Relaxed structures from a DFT study of interstitial F at the coincidence interface of tetragonal WSi2(110) with N-terminated TiN(111)

They can include metastable forms and reference structures, such as a clean host or a free molecule. Learned potentials proposed many of the starting structures, and made any amorphous part.

A slab (FN36Si52Ti27W26), relaxed in r2SCAN with the first 30 atoms held:
142
Lattice="9.0291 0 0 4.4596 7.8509 0 0 0 35.81" pbc="T T F"
Ti 9.008 3.496 12.332
Ti 1.488 0.871 12.423
Ti 7.527 0.857 12.367
Ti 6.018 3.502 12.382
Ti 4.458 6.132 12.35
Ti 7.488 6.1 12.364
Ti 10.525 6.139 12.375
Ti 4.536 0.872 12.461
Ti 3.003 3.52 12.505
N 0.054 0.028 13.44
N 6.02 0.035 13.446
N 10.409 2.684 13.41
N 3.004 5.223 13.431
N 7.472 7.735 13.411
N 4.603 2.68 13.467
N 8.992 5.24 13.517
N 7.53 2.649 13.585
N 6.009 5.255 13.58
Si 9.947 2.996 15.145
W 7.517 4.397 15.073
Si 7.518 1.8 15.235
Si 5.136 3.008 15.206
Si 5.261 5.669 15.233
Si 9.708 5.662 15.187
Si 7.502 7.181 15.15
W 0.703 0.423 15.442
W 5.338 0.416 15.47
W 2.986 4.462 15.484
Si 2.984 1.752 15.637
Si 12.005 7.001 15.594
N 0.004 0.006 6.504
N 3.014 0.007 6.503
N 6.023 0.007 6.506
N 1.492 2.623 6.503
N 4.501 2.624 6.509
N 7.509 2.622 6.502
N 2.978 5.239 6.507
N 5.985 5.24 6.501
N 8.997 5.241 6.499
Ti 6.003 1.746 7.249
Ti 9.016 1.747 7.241
Ti 4.481 4.364 7.25
Ti 7.491 4.364 7.228
Ti 10.502 4.364 7.242
Ti 5.968 6.983 7.24
Ti 8.979 6.983 7.241
Ti 11.988 6.981 7.249
Ti 2.996 1.747 7.25
N 1.523 0.889 8.784
N 4.514 0.888 8.792
N 7.529 0.887 8.778
N 2.999 3.492 8.793
N 6.004 3.5 8.792
N 9.021 3.5 8.786
N 4.487 6.113 8.779
N 7.495 6.121 8.787
N 10.5 6.115 8.782
Ti 0.012 0.014 9.908
Ti 3.028 0.015 9.899
Ti 6.038 0.016 9.918
Ti 1.51 2.629 9.9
Ti 4.509 2.627 9.926
Ti 7.519 2.621 9.88
Ti 2.988 5.245 9.919
Ti 5.99 5.25 9.879
Ti 9.018 5.254 9.875
N 6.025 1.76 11.137
N 9.026 1.759 11.118
N 4.503 4.373 11.138
N 7.501 4.371 11.124
N 10.514 4.375 11.126
N 5.984 6.986 11.118
N 8.995 6.986 11.127
N 3.016 1.759 11.155
N 12.002 6.991 11.154
Si 8.594 5.017 17.495
Si 6.387 1.119 17.642
W 8.63 2.42 17.621
Si 6.397 3.738 17.56
Si 10.871 3.746 17.635
Si 4.116 5.024 17.645
W 6.356 6.331 17.621
Si 8.616 7.625 17.633
Si 1.86 1.097 17.708
W 4.141 2.424 17.692
W 10.856 6.335 17.701
Si 13.129 7.657 17.679
W 0.751 0.45 19.924
W 5.266 0.456 19.928
Si 3.017 1.769 19.913
Si 7.529 1.773 19.89
Si 5.255 3.071 19.916
Si 9.746 3.068 19.898
W 2.983 4.372 19.924
W 7.5 4.378 19.898
Si 5.25 5.691 19.884
Si 9.744 5.684 19.908
Si 7.474 6.981 19.895
Si 11.974 6.983 19.912
Si 1.869 1.101 22.171
Si 6.389 1.102 22.188
W 4.132 2.418 22.18
W 8.637 2.415 22.185
Si 6.394 3.731 22.165
Si 10.892 3.726 22.182
Si 4.104 5.03 22.163
Si 8.616 5.025 22.18
W 6.359 6.339 22.174
W 10.869 6.336 22.189
Si 13.118 7.648 22.187
Si 8.618 7.653 22.186
W 0.741 0.447 24.426
Si 2.993 1.738 24.408
Si 5.261 3.068 24.412
W 2.99 4.355 24.437
Si 5.234 5.68 24.448
Si 7.481 6.99 24.43
W 5.27 0.445 24.465
Si 7.52 1.758 24.503
Si 9.752 3.056 24.47
W 7.514 4.375 24.459
Si 9.761 5.684 24.477
Si 11.989 6.995 24.47
W 4.155 2.374 26.613
W 6.306 6.364 26.606
Si 1.816 1.055 26.721
W 8.67 2.455 26.719
Si 11.01 3.564 26.659
Si 6.349 3.692 26.692
Si 8.523 5.178 26.731
W 10.866 6.314 26.689
Si 4.096 5.102 26.762
Si 8.508 7.706 26.788
Si 13.131 7.702 26.75
Si 6.446 1.046 26.929
W 10.043 4.473 28.625
W 3.695 3.636 28.758
Si 7.73 3.771 28.772
Si 5.718 5.109 28.773
Si 9.597 6.928 28.813
Si 4.965 1.464 28.906
F 11.184 3.904 30.235

A slab (N36Si52Ti27W26), relaxed in r2SCAN with the first 30 atoms held:
141
Lattice="9.0291 0 0 4.4596 7.8509 0 0 0 35.81" pbc="T T F"
Ti 9.008 3.496 12.332
Ti 1.488 0.871 12.423
Ti 7.527 0.857 12.367
Ti 6.018 3.502 12.382
Ti 4.458 6.132 12.35
Ti 7.488 6.1 12.364
Ti 10.525 6.139 12.375
Ti 4.536 0.872 12.461
Ti 3.003 3.52 12.505
N 0.054 0.028 13.44
N 6.02 0.035 13.446
N 10.409 2.684 13.41
N 3.004 5.223 13.431
N 7.472 7.735 13.411
N 4.603 2.68 13.467
N 8.992 5.24 13.517
N 7.53 2.649 13.585
N 6.009 5.255 13.58
Si 9.947 2.996 15.145
W 7.517 4.397 15.073
Si 7.518 1.8 15.235
Si 5.136 3.008 15.206
Si 5.261 5.669 15.233
Si 9.708 5.662 15.187
Si 7.502 7.181 15.15
W 0.703 0.423 15.442
W 5.338 0.416 15.47
W 2.986 4.462 15.484
Si 2.984 1.752 15.637
Si 12.005 7.001 15.594
N 0.003 0.006 6.504
N 3.014 0.007 6.503
N 6.023 0.007 6.506
N 1.492 2.623 6.503
N 4.501 2.624 6.509
N 7.509 2.622 6.502
N 2.977 5.239 6.507
N 5.985 5.24 6.501
N 8.997 5.24 6.499
Ti 6.003 1.746 7.249
Ti 9.016 1.747 7.241
Ti 4.48 4.364 7.25
Ti 7.491 4.364 7.228
Ti 10.502 4.364 7.242
Ti 5.968 6.983 7.24
Ti 8.979 6.983 7.241
Ti 11.988 6.98 7.249
Ti 2.996 1.747 7.25
N 1.523 0.889 8.785
N 4.513 0.888 8.792
N 7.529 0.887 8.778
N 2.999 3.492 8.793
N 6.003 3.5 8.792
N 9.021 3.5 8.787
N 4.487 6.113 8.779
N 7.495 6.121 8.787
N 10.5 6.115 8.782
Ti 0.012 0.014 9.908
Ti 3.028 0.015 9.899
Ti 6.038 0.016 9.918
Ti 1.509 2.629 9.9
Ti 4.508 2.627 9.926
Ti 7.519 2.621 9.881
Ti 2.988 5.245 9.92
Ti 5.99 5.25 9.879
Ti 9.018 5.254 9.875
N 6.024 1.76 11.137
N 9.026 1.759 11.118
N 4.503 4.373 11.138
N 7.501 4.371 11.124
N 10.514 4.375 11.126
N 5.984 6.985 11.118
N 8.995 6.986 11.127
N 3.016 1.759 11.155
N 12.002 6.991 11.154
Si 8.591 5.019 17.494
Si 6.384 1.122 17.642
W 8.626 2.423 17.621
Si 6.394 3.741 17.559
Si 10.868 3.749 17.635
Si 4.113 5.027 17.645
W 6.352 6.334 17.623
Si 8.613 7.628 17.633
Si 1.857 1.101 17.707
W 4.137 2.427 17.693
W 10.853 6.338 17.701
Si 13.127 7.66 17.678
W 0.745 0.457 19.925
W 5.26 0.462 19.929
Si 3.011 1.774 19.913
Si 7.523 1.779 19.889
Si 5.249 3.076 19.917
Si 9.741 3.074 19.898
W 2.978 4.377 19.925
W 7.494 4.383 19.9
Si 5.245 5.697 19.883
Si 9.738 5.691 19.906
Si 7.468 6.987 19.896
Si 11.968 6.989 19.912
Si 1.862 1.108 22.171
Si 6.379 1.108 22.193
W 4.123 2.426 22.182
W 8.629 2.423 22.189
Si 6.385 3.739 22.162
Si 10.884 3.733 22.18
Si 4.096 5.038 22.162
Si 8.607 5.034 22.174
W 6.354 6.347 22.178
W 10.861 6.345 22.187
Si 8.611 7.663 22.189
Si 13.112 7.657 22.186
W 0.731 0.453 24.433
Si 2.983 1.749 24.417
Si 5.249 3.075 24.408
W 2.974 4.376 24.434
Si 7.472 7.005 24.436
W 5.264 0.451 24.473
Si 7.509 1.768 24.508
Si 9.737 3.063 24.462
W 7.499 4.386 24.463
Si 5.226 5.692 24.451
Si 9.754 5.696 24.472
Si 11.98 7.01 24.454
W 4.134 2.394 26.602
Si 10.98 3.535 26.633
W 6.3 6.36 26.626
Si 1.804 1.05 26.738
W 8.651 2.473 26.721
Si 6.344 3.689 26.681
Si 4.092 5.097 26.74
Si 8.53 5.177 26.685
W 10.853 6.305 26.697
Si 13.121 7.712 26.762
Si 8.508 7.715 26.854
Si 6.427 1.063 26.97
W 10.087 4.613 28.573
W 3.564 3.687 28.728
Si 7.715 3.934 28.743
Si 5.64 5.148 28.797
Si 4.852 1.485 28.909
Si 9.735 7.052 28.917

A slab (FN36Si52Ti27W26), relaxed in r2SCAN with the first 30 atoms held:
142
Lattice="9.0291 0 0 4.4596 7.8509 0 0 0 35.81" pbc="T T F"
Ti 9.008 3.496 12.332
Ti 1.488 0.871 12.423
Ti 7.527 0.857 12.367
Ti 6.018 3.502 12.382
Ti 4.458 6.132 12.35
Ti 7.488 6.1 12.364
Ti 10.525 6.139 12.375
Ti 4.536 0.872 12.461
Ti 3.003 3.52 12.505
N 0.054 0.028 13.44
N 6.02 0.035 13.446
N 10.409 2.684 13.41
N 3.004 5.223 13.431
N 7.472 7.735 13.411
N 4.603 2.68 13.467
N 8.992 5.24 13.517
N 7.53 2.649 13.585
N 6.009 5.255 13.58
Si 9.947 2.996 15.145
W 7.517 4.397 15.073
Si 7.518 1.8 15.235
Si 5.136 3.008 15.206
Si 5.261 5.669 15.233
Si 9.708 5.662 15.187
Si 7.502 7.181 15.15
W 0.703 0.423 15.442
W 5.338 0.416 15.47
W 2.986 4.462 15.484
Si 2.984 1.752 15.637
Si 12.005 7.001 15.594
N 0.004 0.006 6.504
N 3.014 0.007 6.503
N 6.023 0.007 6.506
N 1.492 2.623 6.503
N 4.501 2.624 6.509
N 7.509 2.622 6.502
N 2.978 5.239 6.507
N 5.985 5.24 6.502
N 8.997 5.24 6.499
Ti 6.004 1.746 7.249
Ti 9.016 1.747 7.241
Ti 4.48 4.364 7.25
Ti 7.491 4.364 7.228
Ti 10.502 4.364 7.242
Ti 5.968 6.983 7.241
Ti 8.979 6.983 7.241
Ti 11.988 6.981 7.249
Ti 2.996 1.747 7.25
N 1.523 0.889 8.785
N 4.514 0.888 8.792
N 7.529 0.887 8.778
N 2.999 3.492 8.793
N 6.004 3.5 8.792
N 9.022 3.5 8.786
N 4.487 6.113 8.779
N 7.495 6.121 8.787
N 10.5 6.115 8.782
Ti 0.012 0.014 9.907
Ti 3.028 0.015 9.899
Ti 6.038 0.016 9.918
Ti 1.509 2.629 9.9
Ti 4.508 2.627 9.926
Ti 7.519 2.621 9.881
Ti 2.988 5.245 9.919
Ti 5.99 5.25 9.88
Ti 9.018 5.254 9.875
N 6.025 1.76 11.137
N 9.027 1.759 11.118
N 4.503 4.373 11.137
N 7.501 4.371 11.123
N 10.514 4.376 11.126
N 5.984 6.985 11.118
N 8.995 6.986 11.127
N 3.016 1.759 11.155
N 12.002 6.991 11.154
Si 8.594 5.016 17.496
Si 6.387 1.119 17.641
W 8.631 2.42 17.616
Si 6.397 3.738 17.563
Si 10.871 3.747 17.636
Si 4.116 5.024 17.645
W 6.355 6.331 17.617
Si 8.615 7.624 17.631
Si 1.861 1.097 17.708
W 4.142 2.424 17.689
W 10.856 6.335 17.699
Si 13.129 7.657 17.68
W 0.751 0.452 19.921
W 5.265 0.457 19.92
Si 3.017 1.769 19.917
Si 7.53 1.775 19.886
Si 5.254 3.072 19.92
Si 9.748 3.069 19.896
W 2.984 4.371 19.917
W 7.5 4.378 19.895
Si 5.248 5.691 19.887
Si 9.744 5.684 19.911
Si 7.472 6.98 19.891
Si 11.973 6.982 19.914
Si 1.871 1.103 22.179
Si 6.39 1.103 22.172
W 4.13 2.424 22.181
W 8.637 2.419 22.177
Si 6.39 3.733 22.171
Si 10.892 3.727 22.178
Si 4.097 5.026 22.178
Si 8.614 5.027 22.189
W 6.357 6.335 22.165
W 10.871 6.332 22.184
Si 13.119 7.649 22.181
Si 8.614 7.652 22.169
W 5.274 0.444 24.413
W 0.751 0.453 24.417
Si 3.002 1.754 24.438
Si 5.242 5.692 24.433
Si 7.487 7.005 24.421
Si 7.519 1.759 24.461
Si 5.252 3.058 24.459
Si 9.761 3.067 24.456
W 2.973 4.377 24.461
W 7.514 4.38 24.467
Si 9.765 5.689 24.501
Si 11.987 7 24.484
W 4.162 2.388 26.646
Si 4.096 5.062 26.65
W 6.315 6.374 26.603
Si 1.851 1.054 26.715
W 8.653 2.412 26.668
Si 8.547 5.211 26.737
Si 8.614 7.712 26.723
Si 6.386 1.056 26.751
Si 10.93 3.536 26.774
Si 6.379 3.698 26.755
W 10.872 6.351 26.788
Si 13.139 7.715 26.805
Si 5.48 5.337 28.652
Si 7.614 2.994 28.846
W 3.217 4.214 28.774
W 9.628 4.516 28.783
Si 5.293 2.814 28.98
Si 11.605 6.5 29.181
F 9.147 5.29 30.436

A slab (FN36Si52Ti27W26), relaxed in r2SCAN with the first 30 atoms held:
142
Lattice="9.0291 0 0 4.4596 7.8509 0 0 0 35.81" pbc="T T F"
Ti 9.008 3.496 12.332
Ti 1.488 0.871 12.423
Ti 7.527 0.857 12.367
Ti 6.018 3.502 12.382
Ti 4.458 6.132 12.35
Ti 7.488 6.1 12.364
Ti 10.525 6.139 12.375
Ti 4.536 0.872 12.461
Ti 3.003 3.52 12.505
N 0.054 0.028 13.44
N 6.02 0.035 13.446
N 10.409 2.684 13.41
N 3.004 5.223 13.431
N 7.472 7.735 13.411
N 4.603 2.68 13.467
N 8.992 5.24 13.517
N 7.53 2.649 13.585
N 6.009 5.255 13.58
Si 9.947 2.996 15.145
W 7.517 4.397 15.073
Si 7.518 1.8 15.235
Si 5.136 3.008 15.206
Si 5.261 5.669 15.233
Si 9.708 5.662 15.187
Si 7.502 7.181 15.15
W 0.703 0.423 15.442
W 5.338 0.416 15.47
W 2.986 4.462 15.484
Si 2.984 1.752 15.637
Si 12.005 7.001 15.594
N 0.004 0.006 6.504
N 3.014 0.007 6.503
N 6.023 0.007 6.506
N 1.492 2.623 6.503
N 4.501 2.624 6.509
N 7.509 2.622 6.502
N 2.978 5.239 6.507
N 5.985 5.24 6.502
N 8.997 5.24 6.499
Ti 6.003 1.746 7.249
Ti 9.016 1.747 7.241
Ti 4.481 4.364 7.25
Ti 7.492 4.364 7.228
Ti 10.502 4.364 7.242
Ti 5.968 6.983 7.241
Ti 8.979 6.983 7.241
Ti 11.988 6.98 7.249
Ti 2.996 1.747 7.251
N 1.523 0.889 8.785
N 4.514 0.888 8.792
N 7.529 0.887 8.778
N 2.999 3.492 8.793
N 6.003 3.5 8.792
N 9.022 3.5 8.787
N 4.487 6.113 8.779
N 7.495 6.121 8.787
N 10.5 6.115 8.782
Ti 0.012 0.014 9.907
Ti 3.028 0.015 9.899
Ti 6.038 0.016 9.918
Ti 1.509 2.629 9.9
Ti 4.509 2.627 9.926
Ti 7.519 2.621 9.881
Ti 2.988 5.245 9.919
Ti 5.99 5.25 9.88
Ti 9.018 5.254 9.875
N 6.025 1.76 11.137
N 9.026 1.759 11.118
N 4.503 4.373 11.138
N 7.501 4.371 11.124
N 10.514 4.376 11.126
N 5.984 6.986 11.118
N 8.995 6.986 11.127
N 3.016 1.759 11.155
N 12.002 6.991 11.154
Si 8.593 5.018 17.496
Si 6.386 1.121 17.641
W 8.63 2.422 17.616
Si 6.396 3.739 17.562
Si 10.871 3.748 17.636
Si 4.115 5.025 17.645
W 6.354 6.333 17.618
Si 8.615 7.627 17.632
Si 1.86 1.099 17.708
W 4.141 2.426 17.689
W 10.855 6.337 17.699
Si 13.128 7.658 17.68
W 0.749 0.454 19.921
W 5.263 0.459 19.921
Si 3.015 1.772 19.917
Si 7.528 1.777 19.886
Si 5.253 3.074 19.92
Si 9.746 3.071 19.897
W 2.983 4.373 19.918
W 7.498 4.38 19.894
Si 5.247 5.694 19.886
Si 9.742 5.687 19.909
Si 7.471 6.983 19.892
Si 11.972 6.984 19.914
Si 1.87 1.107 22.177
Si 6.387 1.106 22.174
W 4.129 2.427 22.182
W 8.635 2.421 22.177
Si 6.389 3.736 22.17
Si 10.891 3.729 22.179
Si 4.098 5.03 22.171
Si 8.611 5.029 22.188
W 6.357 6.341 22.166
W 10.87 6.334 22.182
Si 8.614 7.656 22.173
Si 13.118 7.653 22.184
W 5.276 0.444 24.421
W 0.746 0.456 24.414
Si 3.001 1.749 24.445
Si 5.242 5.694 24.434
Si 7.483 7.011 24.426
Si 7.512 1.761 24.48
Si 5.251 3.061 24.456
Si 9.746 3.063 24.453
W 2.971 4.38 24.457
W 7.509 4.386 24.46
Si 9.76 5.695 24.495
Si 11.985 7.005 24.469
W 4.166 2.396 26.642
W 6.305 6.386 26.605
Si 1.839 1.059 26.739
W 8.634 2.432 26.686
Si 10.949 3.534 26.696
Si 4.112 5.078 26.657
Si 8.522 5.226 26.713
Si 8.608 7.724 26.727
Si 6.388 1.047 26.789
Si 6.37 3.696 26.76
W 10.861 6.339 26.776
Si 13.129 7.726 26.765
W 9.695 4.385 28.622
W 3.225 4.188 28.747
Si 5.518 5.294 28.675
Si 7.571 3.095 28.913
Si 5.269 2.796 29.037
Si 11.189 6.311 29.275
F 11.367 7.545 30.28

A slab (FN36Si52Ti27W26), relaxed in r2SCAN with the first 30 atoms held:
142
Lattice="9.0291 0 0 4.4596 7.8509 0 0 0 35.81" pbc="T T F"
Ti 9.008 3.496 12.332
Ti 1.488 0.871 12.423
Ti 7.527 0.857 12.367
Ti 6.018 3.502 12.382
Ti 4.458 6.132 12.35
Ti 7.488 6.1 12.364
Ti 10.525 6.139 12.375
Ti 4.536 0.872 12.461
Ti 3.003 3.52 12.505
N 0.054 0.028 13.44
N 6.02 0.035 13.446
N 10.409 2.684 13.41
N 3.004 5.223 13.431
N 7.472 7.735 13.411
N 4.603 2.68 13.467
N 8.992 5.24 13.517
N 7.53 2.649 13.585
N 6.009 5.255 13.58
Si 9.947 2.996 15.145
W 7.517 4.397 15.073
Si 7.518 1.8 15.235
Si 5.136 3.008 15.206
Si 5.261 5.669 15.233
Si 9.708 5.662 15.187
Si 7.502 7.181 15.15
W 0.703 0.423 15.442
W 5.338 0.416 15.47
W 2.986 4.462 15.484
Si 2.984 1.752 15.637
Si 12.005 7.001 15.594
N 0.004 0.006 6.504
N 3.014 0.007 6.503
N 6.023 0.007 6.507
N 1.492 2.623 6.503
N 4.501 2.624 6.509
N 7.509 2.622 6.502
N 2.978 5.239 6.507
N 5.985 5.24 6.502
N 8.997 5.24 6.5
Ti 6.003 1.746 7.249
Ti 9.016 1.747 7.241
Ti 4.48 4.364 7.25
Ti 7.491 4.364 7.228
Ti 10.502 4.364 7.243
Ti 5.968 6.983 7.241
Ti 8.979 6.983 7.241
Ti 11.988 6.981 7.25
Ti 2.996 1.747 7.251
N 1.523 0.889 8.785
N 4.514 0.888 8.792
N 7.529 0.887 8.778
N 2.999 3.492 8.793
N 6.004 3.5 8.792
N 9.022 3.5 8.787
N 4.487 6.113 8.779
N 7.495 6.121 8.787
N 10.5 6.115 8.782
Ti 0.012 0.014 9.908
Ti 3.028 0.015 9.899
Ti 6.038 0.016 9.918
Ti 1.509 2.629 9.9
Ti 4.508 2.627 9.926
Ti 7.519 2.622 9.881
Ti 2.988 5.245 9.92
Ti 5.99 5.25 9.88
Ti 9.018 5.254 9.875
N 6.025 1.76 11.137
N 9.026 1.759 11.118
N 4.503 4.373 11.138
N 7.501 4.371 11.124
N 10.514 4.376 11.126
N 5.984 6.986 11.118
N 8.995 6.986 11.127
N 3.016 1.759 11.156
N 12.002 6.991 11.154
Si 8.593 5.019 17.496
Si 6.385 1.121 17.64
W 8.629 2.422 17.616
Si 6.395 3.74 17.562
Si 10.87 3.749 17.636
Si 4.115 5.026 17.645
W 6.353 6.333 17.618
Si 8.614 7.627 17.632
Si 1.859 1.1 17.708
W 4.14 2.426 17.69
W 10.855 6.337 17.7
Si 13.128 7.659 17.68
W 0.748 0.455 19.921
W 5.262 0.46 19.921
Si 3.015 1.773 19.918
Si 7.527 1.777 19.885
Si 5.252 3.075 19.92
Si 9.745 3.072 19.895
W 2.982 4.375 19.917
W 7.497 4.381 19.895
Si 5.246 5.694 19.886
Si 9.741 5.688 19.909
Si 7.47 6.984 19.892
Si 11.971 6.985 19.914
Si 1.868 1.106 22.177
Si 6.385 1.106 22.174
W 4.127 2.429 22.185
W 8.633 2.421 22.174
Si 6.387 3.737 22.172
Si 10.89 3.73 22.175
Si 4.096 5.03 22.17
Si 8.608 5.03 22.191
W 6.354 6.341 22.165
W 10.868 6.335 22.186
Si 8.611 7.656 22.172
Si 13.116 7.654 22.184
W 0.741 0.463 24.417
W 5.268 0.452 24.42
Si 3 1.751 24.439
Si 9.745 3.064 24.442
Si 5.24 5.696 24.429
Si 7.485 7.011 24.43
Si 7.509 1.764 24.47
Si 5.25 3.066 24.468
W 2.97 4.378 24.458
W 7.512 4.379 24.462
Si 9.757 5.695 24.501
Si 11.98 7.003 24.472
W 6.29 6.359 26.59
Si 1.84 1.03 26.743
W 4.168 2.391 26.676
W 8.654 2.407 26.68
Si 10.94 3.528 26.675
Si 4.111 5.081 26.653
Si 8.517 5.228 26.727
Si 8.603 7.711 26.745
Si 6.388 1.04 26.769
Si 6.378 3.726 26.795
W 10.855 6.337 26.783
Si 13.13 7.707 26.767
W 9.685 4.353 28.621
W 3.236 4.136 28.719
Si 5.534 5.414 28.78
Si 7.616 2.959 28.901
Si 5.317 2.827 29.005
Si 11.209 6.264 29.28
F 6.058 5.902 30.22

A slab (FN36Si52Ti27W26), relaxed in r2SCAN with the first 30 atoms held:
142
Lattice="9.0291 0 0 4.4596 7.8509 0 0 0 35.81" pbc="T T F"
Ti 9.008 3.496 12.332
Ti 1.488 0.871 12.423
Ti 7.527 0.857 12.367
Ti 6.018 3.502 12.382
Ti 4.458 6.132 12.35
Ti 7.488 6.1 12.364
Ti 10.525 6.139 12.375
Ti 4.536 0.872 12.461
Ti 3.003 3.52 12.505
N 0.054 0.028 13.44
N 6.02 0.035 13.446
N 10.409 2.684 13.41
N 3.004 5.223 13.431
N 7.472 7.735 13.411
N 4.603 2.68 13.467
N 8.992 5.24 13.517
N 7.53 2.649 13.585
N 6.009 5.255 13.58
Si 9.947 2.996 15.145
W 7.517 4.397 15.073
Si 7.518 1.8 15.235
Si 5.136 3.008 15.206
Si 5.261 5.669 15.233
Si 9.708 5.662 15.187
Si 7.502 7.181 15.15
W 0.703 0.423 15.442
W 5.338 0.416 15.47
W 2.986 4.462 15.484
Si 2.984 1.752 15.637
Si 12.005 7.001 15.594
F 7.487 4.362 3.906
Ti 7.489 4.363 5.668
N 7.51 2.602 6.39
N 9.012 5.249 6.384
N 5.968 5.251 6.389
N 0.013 0.012 6.524
N 3.015 0.011 6.512
N 6.012 0.013 6.528
N 1.496 2.622 6.513
N 4.501 2.624 6.518
N 2.977 5.227 6.528
Ti 6.028 1.779 7.232
Ti 8.994 1.777 7.222
Ti 4.521 4.37 7.233
Ti 10.461 4.369 7.223
Ti 5.983 6.949 7.221
Ti 8.963 6.945 7.222
Ti 2.998 1.748 7.283
Ti 11.987 6.98 7.255
N 1.532 0.895 8.804
N 4.506 0.895 8.811
N 7.528 0.91 8.758
N 3.002 3.483 8.813
N 5.95 3.469 8.85
N 9.079 3.469 8.841
N 4.506 6.102 8.758
N 10.481 6.104 8.761
N 7.496 6.186 8.842
Ti 7.517 2.656 9.81
Ti 6.018 5.231 9.811
Ti 8.991 5.238 9.806
Ti 0.025 0.022 9.906
Ti 3.029 0.016 9.903
Ti 6.024 0.025 9.918
Ti 1.51 2.631 9.905
Ti 4.508 2.628 9.934
Ti 2.989 5.229 9.92
N 6.032 1.756 11.139
N 9.021 1.755 11.119
N 4.502 4.382 11.139
N 7.501 4.371 11.106
N 10.514 4.384 11.126
N 5.977 6.984 11.119
N 9.003 6.983 11.128
N 12.002 6.992 11.144
N 3.016 1.758 11.188
Si 8.594 5.018 17.494
Si 6.387 1.12 17.64
W 8.63 2.422 17.619
Si 6.397 3.739 17.561
Si 10.871 3.747 17.635
Si 4.115 5.025 17.645
W 6.355 6.332 17.62
Si 8.615 7.626 17.631
Si 1.86 1.098 17.707
W 4.141 2.425 17.69
W 10.856 6.337 17.7
Si 13.129 7.658 17.679
W 0.75 0.453 19.922
W 5.264 0.458 19.923
Si 3.016 1.771 19.916
Si 7.529 1.776 19.885
Si 5.254 3.073 19.918
Si 9.747 3.071 19.896
W 2.984 4.373 19.92
W 7.499 4.38 19.897
Si 5.248 5.693 19.886
Si 9.743 5.686 19.908
Si 7.471 6.982 19.891
Si 11.973 6.983 19.914
Si 1.869 1.104 22.176
Si 6.388 1.104 22.172
W 4.129 2.426 22.185
W 8.637 2.419 22.18
Si 6.391 3.736 22.168
Si 10.893 3.729 22.178
Si 4.099 5.029 22.171
Si 8.613 5.029 22.186
W 6.356 6.34 22.17
W 10.872 6.333 22.188
Si 8.614 7.654 22.171
Si 13.119 7.652 22.183
W 5.274 0.445 24.421
W 0.745 0.455 24.424
Si 3.001 1.748 24.435
Si 5.25 3.062 24.45
Si 9.749 3.065 24.449
Si 5.242 5.693 24.435
Si 7.484 7.006 24.424
Si 7.514 1.763 24.473
W 2.971 4.38 24.465
W 7.511 4.383 24.462
Si 9.765 5.695 24.501
Si 11.985 7.003 24.473
W 4.165 2.391 26.641
W 6.311 6.379 26.608
Si 1.848 1.051 26.736
W 8.653 2.425 26.689
Si 10.956 3.529 26.7
Si 6.371 3.7 26.74
Si 4.113 5.077 26.669
Si 8.532 5.222 26.713
Si 8.616 7.719 26.724
Si 6.388 1.045 26.774
W 10.863 6.345 26.791
Si 13.138 7.721 26.774
W 9.686 4.369 28.622
W 3.244 4.156 28.749
Si 5.556 5.258 28.681
Si 7.554 3.069 28.885
Si 5.274 2.738 29.018
Si 11.171 6.276 29.304
